Relaxed point defects in TaNb5C4 (C2/m)

Each is one defect in a periodic cell, named by the atoms that it adds and removes. Nearby atoms may have rearranged, and its site needn't be the most stable one. Unless it was free, the lattice is the bulk crystal's, which may come from another functional.

O in place of one C atom (C23Nb30OTa6), relaxed in r2SCAN:
60
Lattice="2.9983 0 -12.1754 8.3481 -4.6918 -6.0854 -16.6962 0 12.1707" pbc="T T T"
Nb 5.504 -1.572 -13.126
Ta 2.982 -3.057 -12.104
C 5.141 -3.134 -11.67
C 2.663 -1.566 -10.64
Nb 2.26 -3.128 -9.115
Nb -0.281 -1.564 -8.09
C 1.844 -1.562 -7.616
Nb -2.798 0 -7.057
Nb -2.844 -3.12 -7.04
C -0.648 -3.129 -6.621
C -0.646 0 -6.619
Ta 1.502 -3.129 -6.095
Ta 1.489 0 -6.078
Ta -5.366 -1.634 -6.018
C 3.641 -3.128 -5.558
C -3.207 -1.557 -5.584
Nb -1.018 -1.57 -5.155
Nb 5.826 -3.132 -5.135
C -5.685 -3.126 -4.554
C 1.154 -1.567 -4.556
C -5.68 0 -4.577
Nb -3.533 -3.137 -4.091
Nb 3.284 -1.564 -4.091
Nb -3.561 0 -4.118
Nb 0.743 -3.08 -3.074
Nb -6.088 -1.564 -3.029
Nb 0.732 0 -3.035
Nb -8.629 -3.128 -2.004
Nb -1.797 -1.572 -1.992
Nb -8.64 0 -2.004
C -6.504 -3.13 -1.53
C 0.332 -1.585 -1.532
C -6.51 0 -1.533
Nb -4.33 -3.136 -0.936
Nb -4.338 0 -0.937
C -2.135 -3.128 -0.523
C -8.996 -1.563 -0.536
C -2.151 0 -0.522
Ta -6.847 -1.562 -0.01
Ta 0.001 0 -0.016
C -4.707 -1.563 0.527
C -11.549 0 0.509
Nb -9.366 -3.122 0.931
Nb -9.357 0 0.932
Nb -2.522 -1.56 0.95
C -7.194 -3.125 1.53
C -7.197 0 1.557
Nb -5.064 -3.128 1.995
Nb -11.881 -1.555 1.994
Nb -5.069 0 2.001
Nb -7.606 -1.612 3.012
Nb -14.43 0 3.023
Nb -10.145 -3.119 4.094
Nb -10.173 0 4.051
C -8.016 -3.106 4.553
O -8.022 0 4.577
Nb -12.678 -1.556 5.149
C -10.483 -1.564 5.563
C -13.047 0 6.617
Nb -10.836 0 7.022

Se in place of one C atom (C23Nb30SeTa6), relaxed in r2SCAN:
60
Lattice="2.9983 0 -12.1754 8.3481 -4.6918 -6.0854 -16.6962 0 12.1707" pbc="T T T"
Ta 2.973 -3.012 -12.034
C 5.152 -3.128 -11.65
Nb 7.333 -3.126 -11.246
C 2.654 -1.54 -10.596
Nb 2.258 -3.133 -9.11
Nb 6.551 -3.143 -8.061
Nb -0.287 -1.574 -8.1
C 1.843 -1.576 -7.63
Nb -2.837 -3.134 -7.033
Nb 4.005 -1.576 -7.011
Nb -2.726 0 -6.989
C -0.642 -3.131 -6.623
C -0.609 0 -6.633
Ta 1.51 -3.122 -6.115
Ta -5.375 -1.679 -5.948
C 3.641 -3.136 -5.55
C -3.196 -1.564 -5.565
Nb -1.015 -1.566 -5.161
Nb 5.811 -3.146 -5.113
C 1.184 -1.506 -4.643
C -5.685 0 -4.558
C -5.694 -3.152 -4.511
Nb -3.529 -3.132 -4.082
Nb -3.559 0 -4.087
Nb 0.805 -2.874 -3.169
Nb -6.09 -1.559 -3.025
Nb 0.752 0 -3.049
Nb -8.635 -3.118 -2.015
Nb -1.797 -1.549 -1.976
Nb -8.641 0 -2.01
C -6.505 -3.116 -1.545
C 0.331 -1.552 -1.511
C -6.511 0 -1.527
Nb -4.343 -3.116 -0.925
Nb -11.185 -1.557 -0.948
Nb -4.338 0 -0.939
C -2.161 -3.103 -0.496
C -8.99 -1.561 -0.538
C -2.152 0 -0.5
Ta -6.839 -1.57 -0.029
Ta -13.694 0 -0.004
C -4.707 -1.556 0.535
C -11.541 0 0.527
Nb -9.333 0 0.915
Nb -2.537 -1.545 0.972
C -7.164 -3.186 1.442
C -7.195 0 1.55
Nb -5.032 -3.141 1.992
Nb -11.877 -1.56 2.004
Nb -5.079 0 1.987
Nb -7.543 -1.817 2.917
Nb -14.412 0 3.052
Nb -10.458 0 4.06
Se -8.077 0 4.412
C -8.017 -3.14 4.575
C -10.51 -1.589 5.589
Ta -15.186 0 6.055
C -13.043 0 6.602
Nb -10.847 0 7.05
Nb -13.38 -1.551 8.078

S in place of one C atom (C23Nb30STa6), relaxed in r2SCAN:
60
Lattice="2.9983 0 -12.1754 8.3481 -4.6918 -6.0854 -16.6962 0 12.1707" pbc="T T T"
Nb 5.51 -1.561 -13.117
Ta 2.977 -3.035 -12.07
C 5.15 -3.123 -11.644
Nb 7.333 -3.126 -11.245
C 2.657 -1.55 -10.613
Nb 2.257 -3.131 -9.115
Nb 6.548 -3.135 -8.067
Nb -0.287 -1.571 -8.095
C 1.843 -1.57 -7.628
Nb -2.838 -3.131 -7.032
Nb 4.009 -1.568 -7.018
Nb -2.759 0 -6.997
C -0.644 -3.13 -6.622
C -0.619 0 -6.628
Ta 1.507 -3.123 -6.111
Ta -5.371 -1.657 -5.984
C 3.64 -3.132 -5.556
C -3.198 -1.569 -5.559
Nb -1.015 -1.566 -5.16
Nb 5.816 -3.142 -5.121
C 1.175 -1.525 -4.613
C -5.683 0 -4.562
C -5.691 -3.142 -4.528
Nb -3.535 -3.137 -4.081
Nb -3.557 0 -4.089
Nb 0.778 -2.946 -3.142
Nb -6.091 -1.561 -3.03
Nb 0.745 0 -3.043
Nb -8.635 -3.121 -2.01
Nb -1.8 -1.557 -1.982
Nb -8.64 0 -2.009
C -6.505 -3.121 -1.542
C 0.331 -1.558 -1.519
C -6.511 0 -1.531
Nb -4.339 -3.124 -0.933
Nb -4.339 0 -0.939
C -2.158 -3.109 -0.5
C -8.992 -1.561 -0.536
C -2.153 0 -0.508
Ta -6.841 -1.569 -0.025
Ta 0.001 0 -0.004
C -4.708 -1.56 0.529
C -11.545 0 0.522
Nb -9.342 0 0.922
Nb -2.532 -1.55 0.964
C -7.173 -3.167 1.473
C -7.194 0 1.542
Nb -5.042 -3.135 1.992
Nb -11.883 -1.555 2.004
Nb -5.075 0 1.989
Nb -7.57 -1.746 2.943
Nb -14.427 0 3.043
Nb -10.329 0 4.076
S -8.035 0 4.453
C -8.017 -3.134 4.566
C -10.506 -1.583 5.586
Ta -15.191 0 6.069
C -13.045 0 6.605
Nb -10.849 0 7.045
Nb -13.39 -1.557 8.078

Cl in place of one C atom (C23ClNb30Ta6), relaxed in r2SCAN:
60
Lattice="2.9983 0 -12.1754 8.3481 -4.6918 -6.0854 -16.6962 0 12.1707" pbc="T T T"
Nb 5.506 -1.57 -13.136
Ta 2.972 -2.992 -12.014
C 5.152 -3.137 -11.679
Nb 7.329 -3.122 -11.252
C 2.66 -1.539 -10.599
Nb 2.273 -3.137 -9.102
Nb 6.543 -3.135 -8.056
Nb -0.268 -1.569 -8.104
C 1.857 -1.571 -7.619
Nb -2.842 -3.122 -7.051
Nb -2.71 0 -7.047
C -0.643 -3.127 -6.637
C -0.611 0 -6.631
Ta 1.51 -3.127 -6.112
Ta 1.502 0 -6.096
Ta -5.376 -1.7 -5.929
C -3.196 -1.555 -5.593
C 3.637 -3.134 -5.541
Nb -1.019 -1.57 -5.167
Nb 5.808 -3.148 -5.101
C 1.172 -1.525 -4.611
C -5.674 0 -4.571
C -5.688 -3.153 -4.513
Nb -3.512 -3.135 -4.091
Nb -3.552 0 -4.117
Nb 0.753 -2.937 -3.163
Nb -6.075 -1.554 -3.017
Nb 0.729 0 -3.038
Nb -8.616 -3.122 -2.019
Nb -1.805 -1.557 -1.97
Nb -8.632 0 -2.016
C -6.491 -3.121 -1.534
C 0.323 -1.576 -1.518
C -6.503 0 -1.524
Nb -4.331 -3.127 -0.914
Nb -4.337 0 -0.923
C -8.991 -1.565 -0.552
C -2.145 -3.113 -0.502
C -2.155 0 -0.496
Ta -6.838 -1.565 -0.027
Ta 0.003 0 -0.01
C -4.711 -1.558 0.544
C -11.544 0 0.506
Nb -9.347 0 0.895
Nb -2.54 -1.544 0.984
C -7.177 -3.167 1.474
C -7.215 0 1.566
Nb -5.051 -3.137 1.998
Nb -11.86 -1.557 1.994
Nb -5.087 0 2.004
Nb -7.595 -1.755 2.923
Nb -14.391 0 3.048
Nb -10.426 0 4.013
Cl -8.088 0 4.47
C -8.025 -3.116 4.567
Nb -12.679 -1.565 5.171
C -10.493 -1.579 5.583
C -13.04 0 6.62
Nb -10.83 0 7.044
Nb -13.399 -1.555 8.084

F in place of one C atom (C23FNb30Ta6), relaxed in r2SCAN:
60
Lattice="2.9983 0 -12.1754 8.3481 -4.6918 -6.0854 -16.6962 0 12.1707" pbc="T T T"
Nb 5.503 -1.579 -13.142
Ta 2.973 -3.002 -12.041
C 5.149 -3.152 -11.703
C 2.667 -1.554 -10.625
Nb 2.273 -3.138 -9.098
Nb 6.546 -3.124 -8.06
Nb -0.26 -1.566 -8.103
C 1.861 -1.564 -7.611
Nb -2.845 -3.113 -7.057
Nb -2.697 0 -7.079
C -0.645 -3.128 -6.637
C -0.634 0 -6.619
Ta 1.508 -3.132 -6.105
Ta 1.487 0 -6.075
Ta -5.375 -1.689 -5.955
C -3.199 -1.54 -5.617
C 3.638 -3.131 -5.541
Nb -1.02 -1.581 -5.155
Nb 5.812 -3.141 -5.11
C 1.155 -1.559 -4.563
C -5.676 0 -4.584
C -5.681 -3.138 -4.539
Nb -3.507 -3.131 -4.1
Nb -3.563 0 -4.142
Nb 0.726 -3.025 -3.122
Nb -6.075 -1.554 -3.013
Nb 0.719 0 -3.028
Nb -8.608 -3.126 -2.017
Nb -1.803 -1.568 -1.974
Nb -8.635 0 -2.016
C -6.487 -3.128 -1.526
C 0.327 -1.599 -1.53
C -6.502 0 -1.524
Nb -4.326 -3.135 -0.915
Nb -4.335 0 -0.919
C -8.993 -1.563 -0.552
C -2.126 -3.129 -0.521
C -2.155 0 -0.505
Ta -6.84 -1.56 -0.02
Ta 0.005 0 -0.023
C -4.71 -1.56 0.544
C -11.542 0 0.495
Nb -9.368 -3.111 0.93
Nb -9.352 0 0.905
Nb -2.536 -1.551 0.975
C -7.193 -3.133 1.523
C -7.215 0 1.575
Nb -5.06 -3.133 2.002
Nb -11.855 -1.56 1.985
Nb -5.086 0 2.016
Nb -7.622 -1.667 2.964
Nb -14.393 0 3.035
Nb -10.356 0 3.988
C -8.021 -3.093 4.556
F -8.11 0 4.567
Nb -12.674 -1.557 5.17
C -10.474 -1.563 5.564
C -13.042 0 6.628
Nb -10.818 0 7.024
Nb -13.408 -1.559 8.087

N in place of one C atom (C23NNb30Ta6), relaxed in r2SCAN:
60
Lattice="2.9983 0 -12.1754 8.3481 -4.6918 -6.0854 -16.6962 0 12.1707" pbc="T T T"
Nb 5.505 -1.567 -13.12
Ta 2.993 -3.112 -12.158
C 5.142 -3.13 -11.657
C 2.663 -1.568 -10.646
Nb 2.253 -3.127 -9.127
Nb -0.29 -1.564 -8.084
C 1.839 -1.563 -7.618
Nb -2.843 -3.124 -7.035
Nb -2.836 0 -7.042
C -0.647 -3.129 -6.615
C -0.648 0 -6.615
Ta 1.5 -3.129 -6.089
Ta -5.355 -1.579 -6.072
Ta 1.495 0 -6.085
C 3.645 -3.128 -5.561
C -3.206 -1.562 -5.571
Nb -1.012 -1.566 -5.15
C -5.685 -3.124 -4.561
C 1.157 -1.568 -4.551
C -5.685 0 -4.564
Nb -3.551 -3.131 -4.095
Nb 3.285 -1.565 -4.091
Nb -3.557 0 -4.102
Nb 0.746 -3.126 -3.044
Nb -6.095 -1.564 -3.042
Nb 0.742 0 -3.042
Nb -8.638 -3.128 -1.999
Nb -1.793 -1.568 -1.996
Nb -8.641 0 -1.999
C -6.509 -3.129 -1.532
C 0.335 -1.572 -1.533
C -6.511 0 -1.535
Nb -4.335 -3.131 -0.941
Nb -4.339 0 -0.94
C -2.141 -3.129 -0.525
C -8.995 -1.563 -0.53
C -2.147 0 -0.526
Ta -6.848 -1.563 -0.004
Ta -0.001 0 -0.004
C -4.703 -1.564 0.525
C -11.551 0 0.515
Nb -9.36 -3.126 0.935
Nb -2.51 -1.564 0.941
Nb -9.359 0 0.939
C -7.191 -3.123 1.534
C -7.189 0 1.539
Nb -5.063 -3.127 1.994
Nb -11.899 -1.561 1.99
Nb -5.059 0 1.997
Nb -7.602 -1.565 3.041
Nb -14.442 0 3.033
Nb -10.141 -3.124 4.089
Nb -10.133 0 4.078
C -8.013 -3.12 4.552
N -8.015 0 4.571
Nb -12.684 -1.56 5.145
C -10.489 -1.563 5.56
C -13.05 0 6.612
Nb -10.858 -3.128 7.027
Nb -10.851 0 7.023

P in place of one C atom (C23Nb30PTa6), relaxed in r2SCAN:
60
Lattice="2.9983 0 -12.1754 8.3481 -4.6918 -6.0854 -16.6962 0 12.1707" pbc="T T T"
Nb 8.057 -3.134 -14.171
Nb 5.531 -1.635 -13.168
C 5.145 -3.155 -11.674
Nb 7.348 -3.141 -11.234
C 2.627 -1.578 -10.645
Nb 4.731 -1.773 -10.075
Nb 2.223 -3.13 -9.137
Nb 2.237 0 -9.131
Nb -0.291 -1.558 -8.085
C 1.835 -1.561 -7.624
Nb -2.817 -3.057 -7.082
Nb 4.004 -1.563 -7.03
Nb -2.845 0 -7.048
C -0.62 -3.111 -6.62
C -0.644 0 -6.614
Ta 1.522 -3.113 -6.1
C 3.651 -3.127 -5.567
C -3.204 -1.537 -5.588
Nb -1 -1.551 -5.148
C -5.722 -3.113 -4.559
C 1.172 -1.559 -4.559
C -5.711 0 -4.567
Nb -3.588 0 -4.085
Nb -3.617 -2.919 -3.989
Nb -6.125 -1.561 -3.052
Nb 0.757 -3.115 -3.041
Nb -1.798 -1.571 -1.996
Nb -8.633 0 -2.003
C -6.513 -3.131 -1.539
C 0.332 -1.568 -1.537
C -6.505 0 -1.535
Nb -4.343 0 -0.955
Nb -4.344 -3.129 -0.944
C -2.154 -3.133 -0.531
C -8.968 -1.581 -0.535
C -2.173 0 -0.534
Ta -0.015 -3.132 -0.011
Ta -6.826 -1.579 -0.014
Ta -0.097 0 -0.02
C -4.698 -1.565 0.518
P -11.499 0 0.679
Nb -2.523 -1.573 0.936
Nb -9.182 0 0.928
C -7.177 -3.133 1.527
C -7.119 0 1.541
Nb -5.053 -3.129 1.993
Nb -5.034 0 1.988
Nb -7.591 -1.576 3.044
Nb -10.147 -3.121 4.089
Nb -10.141 0 4.087
C -8.016 -3.124 4.549
C -8.022 0 4.542
C -10.502 -1.559 5.555
Ta -8.363 -1.56 6.074
Ta -15.195 0 6.083
C -13.052 0 6.606
Nb -10.871 -3.119 7.022
Nb -10.866 0 7.022
Nb -13.401 -1.563 8.078
Nb -15.943 0 9.132

Si in place of one C atom (C23Nb30SiTa6), relaxed in r2SCAN:
60
Lattice="2.9983 0 -12.1754 8.3481 -4.6918 -6.0854 -16.6962 0 12.1707" pbc="T T T"
Nb 8.042 -3.136 -14.165
Nb 5.53 -1.622 -13.144
C 5.143 -3.165 -11.682
Nb 7.345 -3.138 -11.222
C 2.61 -1.587 -10.648
Nb 4.688 -1.861 -10.045
Nb 2.186 -3.137 -9.141
Nb 2.225 0 -9.135
Nb -0.306 -1.556 -8.08
C 1.824 -1.559 -7.628
Nb -2.818 -3.07 -7.058
Nb 3.999 -1.564 -7.04
Nb -2.844 0 -7.045
C -0.62 -3.11 -6.61
C -0.649 0 -6.602
Ta 1.529 -3.108 -6.103
Ta 1.498 0 -6.086
C 3.657 -3.126 -5.579
C -3.205 -1.527 -5.597
Nb -1.003 -1.554 -5.136
C -5.738 -3.105 -4.562
C 1.181 -1.555 -4.558
C -5.729 0 -4.575
Nb -3.613 0 -4.075
Nb -3.66 -2.831 -3.959
Nb -6.162 -1.555 -3.056
Nb 0.78 -3.113 -3.042
Nb -1.784 -1.567 -2.002
Nb -8.647 0 -1.996
C -6.524 -3.133 -1.543
C 0.344 -1.569 -1.535
C -6.511 0 -1.535
Nb -4.349 -3.128 -0.954
Nb -4.341 0 -0.977
C -2.155 -3.135 -0.555
C -8.968 -1.582 -0.525
C -2.161 0 -0.542
Ta -0.019 -3.134 -0.024
Ta -6.819 -1.584 -0.018
Ta -0.081 0 -0.012
C -4.691 -1.566 0.506
Si -11.472 0 0.811
Nb -2.521 -1.575 0.917
Nb -9.132 0 0.935
C -7.167 -3.137 1.528
C -7.09 0 1.541
Nb -5.038 -3.129 1.987
Nb -5.011 0 1.976
Nb -7.568 -1.579 3.044
Nb -10.141 0 4.05
Nb -10.132 -3.125 4.083
C -8.023 0 4.534
C -8.004 -3.123 4.55
C -10.503 -1.557 5.531
Ta -8.367 -1.558 6.061
C -13.051 0 6.597
Nb -10.869 -3.116 7.003
Nb -10.867 0 6.995
Nb -13.386 -1.563 8.072
Nb -15.923 0 9.141

B in place of one C atom (BC23Nb30Ta6), relaxed in r2SCAN:
60
Lattice="2.9983 0 -12.1754 8.3481 -4.6918 -6.0854 -16.6962 0 12.1707" pbc="T T T"
Nb 8.052 -3.13 -14.168
Nb 5.511 -1.585 -13.132
C 5.147 -3.133 -11.653
C 2.656 -1.569 -10.641
Nb 4.777 -1.602 -10.161
Nb 2.237 -3.132 -9.13
Nb 2.243 0 -9.133
Nb 6.552 -3.128 -8.079
Nb -0.296 -1.562 -8.083
C 1.835 -1.563 -7.62
Nb -2.837 -3.107 -7.047
Nb 4.004 -1.564 -7.027
Nb -2.842 0 -7.036
C -0.645 -3.126 -6.613
C -0.649 0 -6.612
Ta 1.504 -3.125 -6.09
Ta 1.498 0 -6.087
C 3.649 -3.129 -5.564
C -3.202 -1.559 -5.568
Nb -1.008 -1.563 -5.146
C -5.692 -3.123 -4.556
C 1.165 -1.562 -4.555
C -5.689 0 -4.558
Nb -3.571 -3.09 -4.076
Nb -3.561 0 -4.092
Nb 0.749 -3.129 -3.047
Nb -6.111 -1.56 -3.045
Nb 0.748 0 -3.042
Nb -1.796 -1.564 -1.994
Nb -8.645 0 -1.995
C -6.513 -3.129 -1.535
C 0.334 -1.567 -1.535
C -6.513 0 -1.533
Nb -4.344 -3.128 -0.942
Nb -4.342 0 -0.946
C -2.149 -3.129 -0.528
C -8.993 -1.566 -0.528
C -2.147 0 -0.524
Ta -0.001 -3.127 -0.001
Ta -6.844 -1.567 -0.005
Ta -0.009 0 -0.002
C -4.699 -1.563 0.522
B -11.527 0 0.546
Nb -9.356 -3.129 0.939
Nb -2.509 -1.567 0.94
Nb -9.321 0 0.941
C -7.183 -3.13 1.53
C -7.174 0 1.528
Nb -5.052 -3.128 1.991
Nb -5.048 0 1.991
Nb -7.599 -1.563 3.039
Nb -10.142 0 4.091
C -8.014 -3.125 4.55
C -8.014 0 4.552
C -10.497 -1.563 5.558
Ta -8.349 -1.565 6.084
C -13.049 0 6.608
Nb -10.857 -3.125 7.026
Nb -10.856 0 7.023
Nb -13.4 -1.564 8.076
